Relaxed crystal structures

BP (P63mc), relaxed in r2SCAN:
{"group": "P6_3mc", "cell": {"a": 3.189, "c": 5.294}, "sites": [["B", "2b", "1/3", "2/3", 0], ["P", "2b", "1/3", "2/3", 0.3741]]}

InGaAsP (Pmm2), relaxed in r2SCAN:
{"group": "Pmm2", "cell": {"a": 4.063, "b": 4.088, "c": 5.82}, "sites": [["Ga", "1a", 0, 0, 0], ["P", "1c", 0.5, 0, 0.2224], ["In", "1d", 0.5, 0.5, 0.4835], ["As", "1b", 0, 0.5, 0.7634]]}

Cd2Ge2AsP3 (C2), relaxed in r2SCAN:
{"group": "I2", "cell": {"a": 5.831, "b": 5.791, "c": 10.951, "beta": 90.48}, "sites": [["Cd", "4c", 0.2589, 0.995, 0.1294], ["Ge", "4c", 0.2454, 0.0076, 0.6265], ["As", "2a", 0, 0.2791, 0], ["P", "2b", 0.5, 0.7219, 0], ["P", "4c", 0.5346, 0.2556, 0.2505]]}

Cd2GeSiAs2P2 (P1), relaxed in r2SCAN:
{"group": "P1", "cell": {"a": 5.839, "b": 5.836, "c": 6.817, "alpha": 65.19, "beta": 115.75, "gamma": 89.95}, "sites": [["Cd", "1a", 0, 0.988, 0], ["Cd", "1a", 0.2324, 0.256, 0.5003], ["Ge", "1a", 0.499, 0.5134, 0.9997], ["Si", "1a", 0.7598, 0.755, 0.4996], ["As", "1a", 0.4122, 0.1228, 0.2569], ["As", "1a", 0.6305, 0.4167, 0.7441], ["P", "1a", 0.1175, 0.8442, 0.7425], ["P", "1a", 0.8376, 0.6363, 0.2544]]}

B2AsP (P-4m2), relaxed in r2SCAN:
{"group": "P-4m2", "cell": {"a": 3.293, "c": 4.661}, "sites": [["P", "1a", 0, 0, 0], ["As", "1c", 0.5, 0.5, 0.5], ["B", "2g", 0, 0.5, 0.2373]]}

Cd2Ge2AsP3 (P2221), relaxed in r2SCAN:
{"group": "P222_1", "cell": {"a": 5.796, "b": 5.834, "c": 10.938}, "sites": [["Cd", "4e", 0.7379, 0.7457, 0.8708], ["Ge", "4e", 0.249, 0.2559, 0.8734], ["As", "2a", 0.0225, 0, 0], ["P", "2b", 0.4647, 0.5, 0], ["P", "2c", 0, 0.5271, 0.25], ["P", "2d", 0.5, 0.9579, 0.25]]}

Cd2Ge2AsP3 (Pc), relaxed in r2SCAN:
{"group": "Pn", "cell": {"a": 6.632, "b": 6.84, "c": 8.154, "beta": 90.37}, "sites": [["Cd", "2a", 0, 0.8265, 0.625], ["Cd", "2a", 0.0012, 0.3454, 0.8883], ["Ge", "2a", -0.0137, 0.8235, 0.1296], ["Ge", "2a", -0.0031, 0.3226, 0.3723], ["As", "2a", 0.3549, 0.815, 0.1183], ["P", "2a", 0.3512, 0.3111, 0.3918], ["P", "2a", 0.3855, 0.8484, 0.6411], ["P", "2a", 0.3862, 0.3526, 0.862]]}

CdGeP2 (Pna21), relaxed in r2SCAN:
{"group": "Pna2_1", "cell": {"a": 6.799, "b": 8.075, "c": 6.555}, "sites": [["Cd", "4a", 0.0893, 0.123, 0], ["Ge", "4a", 0.0706, 0.6267, 0.0024], ["P", "4a", 0.0619, 0.6113, 0.6443], ["P", "4a", 0.1014, 0.1385, 0.6097]]}
